Relaxed crystal structures

CoIr3Ga4 (Im-3m), relaxed in r2SCAN:
{"group": "Im-3m", "cell": {"a": 5.997}, "sites": [["Co", "2a", 0, 0, 0], ["Ir", "6b", 0, 0.5, 0.5], ["Ga", "8c", 0.25, 0.25, 0.25]]}

CoIr3Be4 (Im-3m), relaxed in r2SCAN:
{"group": "Im-3m", "cell": {"a": 5.509}, "sites": [["Co", "2a", 0, 0, 0], ["Ir", "6b", 0, 0.5, 0.5], ["Be", "8c", 0.25, 0.25, 0.25]]}

CoIr3Ga2Al2 (Pn-3m), relaxed in r2SCAN:
{"group": "Pn-3m", "origin": 2, "cell": {"a": 5.963}, "sites": [["Co", "2a", 0.25, 0.25, 0.25], ["Ir", "6d", 0.25, 0.75, 0.75], ["Al", "4b", 0, 0, 0], ["Ga", "4c", 0.5, 0.5, 0.5]]}

TiCoIr6 (Fm-3m), relaxed in r2SCAN:
{"group": "Fm-3m", "cell": {"a": 7.641}, "sites": [["Ti", "4a", 0, 0, 0], ["Co", "4b", 0.5, 0.5, 0.5], ["Ir", "24d", 0, 0.25, 0.25]]}

Lu4CoIr3 (Im-3m), relaxed in r2SCAN:
{"group": "Im-3m", "cell": {"a": 6.651}, "sites": [["Co", "2a", 0, 0, 0], ["Ir", "6b", 0, 0.5, 0.5], ["Lu", "8c", 0.25, 0.25, 0.25]]}

CoIr3 (Pm-3m), relaxed in r2SCAN:
{"group": "Pm-3m", "cell": {"a": 3.783}, "sites": [["Co", "1a", 0, 0, 0], ["Ir", "3c", 0, 0.5, 0.5]]}

CoIr2Al3 (P4/mmm), relaxed in r2SCAN:
{"group": "P4/mmm", "cell": {"a": 2.954, "c": 8.781}, "sites": [["Co", "1a", 0, 0, 0], ["Ir", "2g", 0, 0, 0.3275], ["Al", "2h", 0.5, 0.5, 0.1529], ["Al", "1d", 0.5, 0.5, 0.5]]}

CoIr7Au (P-3m1), relaxed in r2SCAN:
{"group": "P-3m1", "cell": {"a": 2.721, "c": 40.076}, "sites": [["Au", "2d", "1/3", "2/3", 0.0331], ["Co", "2c", 0, 0, 0.0892], ["Ir", "2d", "2/3", "1/3", 0.1396], ["Ir", "2d", "1/3", "2/3", 0.1958], ["Ir", "2c", 0, 0, 0.2509], ["Ir", "2d", "2/3", "1/3", 0.3063], ["Ir", "2d", "1/3", "2/3", 0.3616], ["Ir", "2c", 0, 0, 0.417], ["Ir", "2d", "2/3", "1/3", 0.4723]]}

CoOs4Ir4Au (P-3m1), relaxed in r2SCAN:
{"group": "P-3m1", "cell": {"a": 2.729, "c": 44.029}, "sites": [["Au", "2d", "1/3", "2/3", 0.03], ["Co", "2c", 0, 0, 0.081], ["Ir", "2d", "2/3", "1/3", 0.1267], ["Ir", "2d", "1/3", "2/3", 0.1778], ["Ir", "2c", 0, 0, 0.2278], ["Ir", "2d", "2/3", "1/3", 0.279], ["Os", "2d", "1/3", "2/3", 0.3286], ["Os", "2d", "2/3", "1/3", 0.3771], ["Os", "2d", "1/3", "2/3", 0.4263], ["Os", "2d", "2/3", "1/3", 0.4755]]}
